Relaxed structures: Cu3Al with Ag on 4 of 18 Cu sites

The cell and atoms relaxed within their starting symmetry. The learned potential PET-MAD chose the sites of any additives.

The crystal (Ag4Al6Cu14), relaxed in r2SCAN:
24
Lattice="6.2744 -0.1284 -0.0876 2.7747 6.0628 -0.098 0.3414 1.1807 8.1705" pbc="T T T"
Ag 5.801 1.348 0.22
Ag 6.373 5.651 0.242
Al 3.873 5.573 0.988
Ag 1.814 3.759 1.055
Cu 5.517 3.556 1.743
Al 3.562 1.828 1.848
Cu 8.072 5.957 2.403
Cu 1.047 1.653 2.469
Cu 5.55 5.793 2.948
Cu 3.521 4.107 3.131
Al 7.265 3.819 3.608
Cu 5.254 2.125 3.769
Cu 2.733 1.968 4.293
Al 3.481 6.317 4.415
Cu 7.234 6.069 4.827
Cu 5.213 4.359 5.01
Cu 2.715 4.176 5.572
Cu 6.953 2.371 5.678
Al 4.425 2.21 6.194
Cu 5.167 6.652 6.256
Cu 8.928 6.325 6.777
Al 6.976 4.618 6.85
Ag 4.405 4.54 7.635
Cu 2.357 2.733 7.687
